Relaxed structures from a DFT study of Pt on Si's site at the Lomer edge dislocation in Si (Fd-3m)

They can include metastable forms and reference structures, such as a clean host or a free molecule. Learned potentials proposed many of the starting structures, and made any amorphous part.

The defect in the dipole's cell (PtSi559, charge -2), relaxed in r2SCAN:
560
Lattice="19.118 -19.3038 -1.9265 19.1181 19.3038 1.9234 0 0 15.3992" pbc="T T T"
Si 19.199 -17.247 -0.002
Si 21.215 -15.864 -0.004
Si 17.389 -15.839 -0.003
Si 15.896 -11.673 -0.002
Si 19.632 -11.734 -0.004
Si 23.473 -11.73 -0.006
Si 12.128 -11.55 -0.002
Si 25.453 -10.367 -0.005
Si 10.19 -10.293 -0.001
Si 14.053 -10.284 -0.002
Si 17.787 -10.311 -0.003
Si 21.557 -10.341 -0.007
Si 8.273 -6.474 0.001
Si 12.122 -6.465 0
Si 15.842 -6.286 -0.002
Si 19.546 -6.182 -0.008
Si 23.408 -6.164 -0.009
Si 27.364 -6.05 -0.006
Si 31.273 -6.036 -0.002
Si 10.195 -5.238 0.001
Si 6.49 -5.025 0
Si 13.905 -5.012 0
Si 17.6 -4.792 -0.006
Si 21.413 -4.798 -0.008
Si 25.318 -4.761 -0.008
Si 33.335 -4.739 -0.001
Si 29.319 -4.576 -0.004
Si 9.004 -1.244 0
Si 11.387 -1.239 0.003
Si 5.41 -0.766 0.001
Si 22.775 -0.777 -0.002
Si 1.54 -0.709 0
Si 14.973 -0.749 -0.003
Si 35.904 -0.666 -0.002
Si 18.875 -0.554 -0.006
Si 26.693 -0.565 -0.004
Si 31.962 -0.543 -0.003
Si 20.207 2.035 1.8
Si 18.848 -18.591 1.923
Si 17.579 -14.481 1.922
Si 21.396 -14.493 1.921
Si 19.532 -13.102 1.921
Si 23.398 -13.132 1.92
Si 15.826 -12.987 1.924
Si 10.195 -9.011 1.924
Si 14.059 -8.996 1.923
Si 17.791 -8.972 1.921
Si 21.56 -8.949 1.917
Si 25.454 -8.933 1.919
Si 29.312 -8.931 1.924
Si 8.259 -7.751 1.926
Si 12.128 -7.742 1.924
Si 15.904 -7.605 1.921
Si 19.638 -7.552 1.916
Si 23.479 -7.564 1.917
Si 27.385 -7.487 1.923
Si 10.2 -3.991 1.926
Si 6.585 -3.723 1.926
Si 13.821 -3.707 1.924
Si 17.429 -3.399 1.892
Si 21.251 -3.419 1.91
Si 25.21 -3.388 1.932
Si 33.463 -3.341 1.924
Si 29.32 -3.116 1.924
Si 8.508 -2.479 1.925
Si 11.889 -2.474 1.927
Si 4.986 -2.1 1.926
Si 15.417 -2.078 1.918
Si 23.146 -2.071 1.92
Si 19.264 -1.983 1.9
Si 35.568 -2.02 1.923
Si 27.08 -1.91 1.923
Si 31.568 -1.895 1.923
Si 7.939 1.897 1.924
Si 12.433 1.903 1.927
Si 3.938 2.024 1.924
Si 16.413 2.048 1.93
Si 24.089 2.062 1.901
Si 34.52 2.103 1.922
Si 27.616 2.471 1.916
Si 31 2.484 1.924
Si 10.189 3.114 1.927
Si 6.043 3.344 1.922
Si 14.32 3.357 1.933
Si 22.078 3.395 1.883
Si 18.253 3.465 1.925
Si 25.679 3.697 1.917
Si 32.923 3.727 1.924
Si 29.303 3.991 1.921
Si 8.256 7.486 1.923
Si 12.121 7.488 1.927
Si 16.018 7.58 1.932
Si 19.866 7.561 1.927
Si 23.602 7.612 1.924
Si 27.376 7.742 1.922
Si 10.193 8.928 1.925
Si 14.046 8.942 1.929
Si 17.944 8.957 1.929
Si 21.715 8.978 1.925
Si 25.448 9.001 1.925
Si 23.679 12.991 1.924
Si 16.107 13.137 1.927
Si 19.973 13.106 1.926
Si 18.109 14.497 1.925
Si 21.925 14.485 1.925
Si 19.198 -17.246 3.848
Si 21.215 -15.864 3.846
Si 17.388 -15.839 3.847
Si 15.896 -11.672 3.848
Si 19.631 -11.733 3.845
Si 23.473 -11.73 3.844
Si 12.127 -11.55 3.848
Si 25.453 -10.367 3.845
Si 14.052 -10.284 3.847
Si 17.786 -10.31 3.846
Si 21.556 -10.341 3.843
Si 12.123 -6.465 3.849
Si 15.85 -6.277 3.836
Si 19.544 -6.18 3.837
Si 23.406 -6.163 3.84
Si 31.273 -6.036 3.85
Si 13.907 -5.011 3.848
Si 17.61 -4.776 3.826
Si 21.41 -4.795 3.836
Si 33.334 -4.739 3.849
Si 29.317 -4.576 3.849
Si 9.006 -1.243 3.849
Si 14.982 -0.754 3.846
Si 18.849 -0.693 3.844
Si 22.719 -0.686 3.808
Si 35.902 -0.665 3.848
Si 26.659 -0.553 3.84
Si 31.959 -0.542 3.847
Si 7.546 0.545 3.849
Si 3.603 0.67 3.849
Si 16.784 0.688 3.849
Si 20.657 0.722 3.779
Si 24.52 0.755 3.843
Si 34.094 0.769 3.847
Si 28.115 1.241 3.844
Si 30.498 1.246 3.846
Si 6.171 4.743 3.847
Si 21.887 4.774 3.83
Si 25.596 5.006 3.84
Si 33.015 5.029 3.848
Si 29.306 5.239 3.845
Si 8.232 6.041 3.849
Si 19.959 6.187 3.849
Si 23.652 6.273 3.832
Si 27.377 6.463 3.845
Si 31.229 6.476 3.846
Si 25.452 10.287 3.85
Si 23.609 11.676 3.849
Si 20.307 17.25 3.849
Si 8.273 -6.477 3.853
Si 27.364 -6.05 3.854
Si 10.195 -5.24 3.852
Si 6.49 -5.026 3.851
Si 25.317 -4.764 3.856
Si 11.389 -1.239 3.852
Si 5.41 -0.765 3.85
Si 1.539 -0.709 3.85
Si 12.845 0.554 3.851
Si 10.188 4.576 3.851
Si 14.2 4.747 3.858
Si 18.084 4.815 3.859
Si 12.147 6.043 3.855
Si 16.091 6.176 3.856
Si 17.948 10.346 3.854
Si 21.718 10.314 3.85
Si 14.049 10.373 3.853
Si 16.031 11.734 3.853
Si 19.874 11.738 3.851
Si 12.127 11.823 3.852
Si 22.117 15.842 3.85
Si 18.291 15.868 3.851
Si 18.847 -18.591 5.773
Si 17.579 -14.481 5.772
Si 21.396 -14.492 5.771
Si 19.532 -13.101 5.771
Si 23.398 -13.132 5.769
Si 15.825 -12.987 5.773
Si 10.194 -9.012 5.774
Si 14.061 -8.992 5.769
Si 17.79 -8.969 5.769
Si 21.557 -8.948 5.766
Si 25.452 -8.932 5.769
Si 29.313 -8.931 5.775
Si 8.252 -7.761 5.775
Si 12.127 -7.742 5.773
Si 15.907 -7.598 5.765
Si 23.477 -7.563 5.767
Si 19.637 -7.548 5.765
Si 27.384 -7.489 5.776
Si 10.198 -3.99 5.775
Si 6.584 -3.722 5.775
Si 13.816 -3.709 5.774
Si 17.405 -3.442 5.763
Si 21.222 -3.43 5.762
Si 25.162 -3.345 5.763
Si 33.459 -3.34 5.774
Si 29.307 -3.11 5.77
Si 8.507 -2.477 5.774
Si 11.887 -2.474 5.777
Si 4.985 -2.1 5.775
Si 15.416 -2.087 5.771
Si 19.216 -2.036 5.77
Si 23.06 -2.013 5.759
Si 35.566 -2.02 5.773
Si 27.054 -1.894 5.77
Si 31.562 -1.893 5.772
Si 7.941 1.896 5.774
Si 12.445 1.899 5.777
Si 3.939 2.024 5.774
Si 16.437 2.028 5.778
Si 20.282 2.049 5.755
Si 24.087 2.086 5.767
Si 34.519 2.104 5.771
Si 27.616 2.477 5.769
Si 30.996 2.48 5.772
Si 10.195 3.113 5.776
Si 6.045 3.344 5.772
Si 14.338 3.348 5.782
Si 18.279 3.44 5.779
Si 22.098 3.444 5.772
Si 25.685 3.711 5.77
Si 32.919 3.725 5.773
Si 29.305 3.994 5.772
Si 8.256 7.486 5.773
Si 12.123 7.486 5.778
Si 16.024 7.573 5.78
Si 19.868 7.555 5.777
Si 23.595 7.594 5.763
Si 27.374 7.74 5.771
Si 10.194 8.927 5.777
Si 14.049 8.938 5.778
Si 17.946 8.953 5.778
Si 21.716 8.973 5.773
Si 25.44 8.99 5.768
Si 29.307 9.01 5.772
Si 23.68 12.99 5.775
Si 16.108 13.137 5.777
Si 19.973 13.105 5.777
Si 18.11 14.496 5.776
Si 21.926 14.484 5.775
Si 19.198 -17.246 7.698
Si 21.215 -15.864 7.696
Si 17.388 -15.839 7.697
Si 15.897 -11.67 7.697
Si 19.63 -11.732 7.695
Si 23.471 -11.73 7.694
Si 12.131 -11.545 7.699
Si 25.451 -10.367 7.694
Si 14.056 -10.276 7.698
Si 17.786 -10.306 7.696
Si 21.555 -10.34 7.692
Si 8.271 -6.477 7.697
Si 12.121 -6.466 7.699
Si 15.839 -6.292 7.697
Si 19.541 -6.184 7.691
Si 23.401 -6.163 7.69
Si 27.349 -6.036 7.693
Si 31.269 -6.034 7.697
Si 10.193 -5.24 7.698
Si 6.489 -5.026 7.699
Si 13.904 -5.013 7.699
Si 17.595 -4.798 7.693
Si 21.407 -4.798 7.691
Si 25.292 -4.736 7.692
Si 33.332 -4.739 7.698
Si 29.311 -4.572 7.695
Si 9.006 -1.243 7.699
Si 11.389 -1.239 7.702
Si 5.41 -0.765 7.7
Si 14.984 -0.759 7.697
Si 1.539 -0.709 7.7
Si 18.842 -0.704 7.695
Si 22.711 -0.674 7.692
Si 35.901 -0.665 7.698
Si 26.653 -0.546 7.694
Si 31.957 -0.542 7.697
Si 7.546 0.545 7.699
Si 12.848 0.551 7.702
Si 3.603 0.67 7.699
Si 16.788 0.68 7.705
Si 20.655 0.707 7.701
Si 24.517 0.762 7.7
Si 34.094 0.769 7.696
Si 28.112 1.243 7.695
Si 30.496 1.246 7.697
Si 10.192 4.574 7.7
Si 6.171 4.743 7.697
Si 14.208 4.743 7.705
Si 18.095 4.805 7.705
Si 21.908 4.8 7.702
Si 25.598 5.013 7.697
Si 33.015 5.029 7.697
Si 29.31 5.241 7.697
Si 8.233 6.039 7.699
Si 12.153 6.039 7.703
Si 16.099 6.171 7.706
Si 19.963 6.188 7.704
Si 23.664 6.293 7.7
Si 27.381 6.466 7.698
Si 31.231 6.479 7.698
Si 17.949 10.343 7.704
Si 21.72 10.309 7.7
Si 25.444 10.273 7.7
Si 14.051 10.372 7.701
Si 16.033 11.733 7.702
Si 19.875 11.734 7.701
Si 23.609 11.673 7.699
Si 12.128 11.821 7.7
Si 22.116 15.842 7.7
Si 18.289 15.868 7.7
Si 20.306 17.25 7.698
Si 18.848 -18.591 9.622
Si 17.579 -14.481 9.621
Si 21.395 -14.492 9.621
Si 19.531 -13.101 9.62
Si 23.397 -13.132 9.619
Si 15.826 -12.985 9.621
Si 10.196 -9.01 9.624
Si 14.062 -8.992 9.627
Si 17.79 -8.97 9.623
Si 21.557 -8.948 9.617
Si 25.451 -8.931 9.618
Si 29.312 -8.931 9.618
Si 8.259 -7.751 9.624
Si 12.129 -7.741 9.625
Si 15.907 -7.598 9.629
Si 23.476 -7.562 9.617
Si 19.637 -7.549 9.619
Si 27.384 -7.488 9.614
Si 10.197 -3.992 9.624
Si 6.584 -3.722 9.624
Si 13.816 -3.71 9.625
Si 17.405 -3.442 9.622
Si 21.221 -3.431 9.618
Si 25.161 -3.344 9.618
Si 33.459 -3.34 9.624
Si 29.307 -3.111 9.62
Si 8.507 -2.478 9.624
Si 11.886 -2.476 9.626
Si 4.985 -2.1 9.625
Si 15.416 -2.087 9.624
Si 19.217 -2.038 9.623
Si 23.056 -2.011 9.631
Si 35.566 -2.02 9.622
Si 27.054 -1.894 9.62
Si 31.563 -1.893 9.622
Si 7.941 1.896 9.624
Si 12.445 1.9 9.626
Si 3.938 2.024 9.623
Si 16.436 2.03 9.627
Si 20.29 2.047 9.646
Si 24.088 2.087 9.63
Si 34.519 2.104 9.621
Si 27.616 2.477 9.621
Si 30.996 2.48 9.622
Si 10.195 3.113 9.626
Si 6.045 3.344 9.622
Si 14.338 3.349 9.631
Si 18.282 3.438 9.633
Si 22.1 3.446 9.636
Si 25.686 3.711 9.624
Si 32.919 3.725 9.622
Si 29.305 3.994 9.622
Si 8.256 7.486 9.622
Si 12.124 7.485 9.625
Si 16.02 7.576 9.625
Si 19.868 7.554 9.63
Si 23.593 7.593 9.637
Si 27.374 7.74 9.625
Si 10.196 8.924 9.624
Si 14.048 8.939 9.626
Si 17.946 8.952 9.63
Si 21.715 8.973 9.628
Si 25.44 8.989 9.63
Si 29.307 9.011 9.623
Si 23.679 12.99 9.623
Si 16.106 13.137 9.626
Si 19.972 13.105 9.625
Si 18.109 14.496 9.624
Si 21.925 14.484 9.624
Si 19.199 -17.247 11.547
Si 21.215 -15.864 11.545
Si 17.389 -15.839 11.546
Si 15.896 -11.672 11.547
Si 19.631 -11.733 11.545
Si 23.472 -11.73 11.543
Si 12.128 -11.55 11.548
Si 25.452 -10.367 11.543
Si 10.19 -10.293 11.549
Si 14.053 -10.284 11.548
Si 17.786 -10.31 11.546
Si 21.556 -10.341 11.542
Si 8.274 -6.474 11.55
Si 12.123 -6.465 11.55
Si 19.544 -6.181 11.546
Si 23.404 -6.162 11.542
Si 27.363 -6.05 11.534
Si 31.273 -6.036 11.545
Si 6.49 -5.025 11.549
Si 21.407 -4.793 11.549
Si 25.315 -4.761 11.529
Si 33.334 -4.739 11.548
Si 29.317 -4.577 11.543
Si 9.005 -1.243 11.549
Si 5.41 -0.766 11.55
Si 14.981 -0.754 11.547
Si 1.539 -0.709 11.549
Si 18.84 -0.693 11.544
Si 35.902 -0.666 11.547
Si 26.659 -0.551 11.55
Si 31.958 -0.542 11.547
Si 7.546 0.545 11.549
Si 3.603 0.669 11.548
Si 34.094 0.769 11.546
Si 28.114 1.242 11.546
Si 30.498 1.246 11.548
Si 10.188 4.576 11.55
Si 6.17 4.743 11.547
Si 18.078 4.82 11.543
Si 33.015 5.03 11.545
Si 29.307 5.24 11.548
Si 8.231 6.04 11.548
Si 27.377 6.463 11.55
Si 31.229 6.478 11.546
Si 21.718 10.315 11.55
Si 25.452 10.287 11.548
Si 14.048 10.373 11.549
Si 23.609 11.676 11.548
Si 12.127 11.823 11.548
Si 22.116 15.842 11.549
Si 18.289 15.868 11.55
Si 20.306 17.25 11.548
Si 15.849 -6.277 11.558
Si 10.196 -5.238 11.55
Si 13.906 -5.011 11.551
Si 17.609 -4.778 11.56
Si 11.388 -1.239 11.551
Si 22.715 -0.683 11.579
Si 12.844 0.554 11.552
Si 16.78 0.69 11.558
Si 20.647 0.722 11.624
Si 24.518 0.756 11.557
Si 14.199 4.749 11.551
Si 21.884 4.77 11.58
Si 25.594 5.006 11.555
Si 12.147 6.043 11.551
Si 16.087 6.18 11.55
Si 19.957 6.186 11.56
Si 23.65 6.271 11.568
Si 17.947 10.346 11.552
Si 16.031 11.735 11.551
Si 19.873 11.738 11.55
Si 18.849 -18.591 13.472
Si 17.58 -14.481 13.471
Si 21.396 -14.493 13.471
Si 19.532 -13.102 13.47
Si 23.397 -13.132 13.469
Si 15.826 -12.987 13.472
Si 10.195 -9.01 13.474
Si 14.058 -8.996 13.473
Si 17.791 -8.972 13.472
Si 21.559 -8.949 13.467
Si 25.454 -8.933 13.468
Si 29.312 -8.931 13.47
Si 8.258 -7.752 13.475
Si 12.128 -7.742 13.474
Si 15.904 -7.605 13.474
Si 19.638 -7.552 13.469
Si 23.479 -7.564 13.467
Si 27.385 -7.487 13.467
Si 10.2 -3.99 13.475
Si 6.584 -3.722 13.474
Si 13.82 -3.706 13.475
Si 17.426 -3.402 13.493
Si 21.246 -3.415 13.472
Si 25.207 -3.385 13.451
Si 33.463 -3.341 13.474
Si 29.319 -3.116 13.466
Si 8.508 -2.478 13.474
Si 11.889 -2.473 13.477
Si 4.985 -2.1 13.475
Si 15.416 -2.078 13.476
Si 23.142 -2.067 13.471
Si 19.252 -1.979 13.492
Si 35.568 -2.02 13.472
Si 27.078 -1.908 13.468
Si 31.568 -1.895 13.472
Si 7.938 1.897 13.474
Si 12.431 1.903 13.475
Si 3.938 2.023 13.473
Si 16.408 2.05 13.472
Si 24.088 2.061 13.5
Si 34.52 2.103 13.471
Si 27.615 2.472 13.474
Si 31 2.484 13.47
Si 10.189 3.114 13.475
Si 6.043 3.344 13.472
Si 14.317 3.358 13.478
Si 22.073 3.389 13.528
Si 18.243 3.471 13.476
Si 25.677 3.697 13.478
Si 32.922 3.727 13.47
Si 29.303 3.991 13.472
Si 8.256 7.486 13.472
Si 12.121 7.487 13.474
Si 16.018 7.581 13.474
Si 19.865 7.561 13.479
Si 23.602 7.612 13.475
Si 27.375 7.742 13.473
Si 10.193 8.928 13.472
Si 14.046 8.942 13.475
Si 17.943 8.957 13.478
Si 21.714 8.978 13.475
Si 25.448 9.001 13.472
Si 23.679 12.991 13.473
Si 16.107 13.137 13.476
Si 19.972 13.106 13.475
Si 18.109 14.497 13.475
Si 21.925 14.485 13.474
Si 20.187 2.042 13.591
Si 7.546 0.545 15.399
Si 12.836 0.558 15.401
Si 3.603 0.669 15.398
Si 16.761 0.71 15.4
Pt 20.819 0.657 15.394
Si 24.547 0.7 15.401
Si 34.096 0.768 15.396
Si 28.132 1.234 15.394
Si 30.51 1.252 15.397
Si 10.187 4.576 15.4
Si 6.17 4.743 15.397
Si 14.197 4.751 15.404
Si 18.069 4.832 15.401
Si 21.912 4.811 15.403
Si 25.599 5.01 15.397
Si 33.016 5.028 15.396
Si 29.309 5.24 15.396
Si 8.231 6.041 15.398
Si 12.145 6.046 15.403
Si 16.082 6.189 15.404
Si 19.956 6.192 15.403
Si 23.67 6.299 15.399
Si 27.381 6.464 15.397
Si 31.231 6.476 15.396
Si 17.947 10.347 15.403
Si 21.718 10.316 15.399
Si 25.451 10.287 15.399
Si 14.049 10.372 15.4
Si 16.03 11.735 15.402
Si 19.873 11.738 15.4
Si 23.609 11.677 15.398
Si 12.128 11.822 15.399
Si 22.116 15.842 15.399
Si 18.291 15.868 15.4
Si 20.307 17.25 15.398
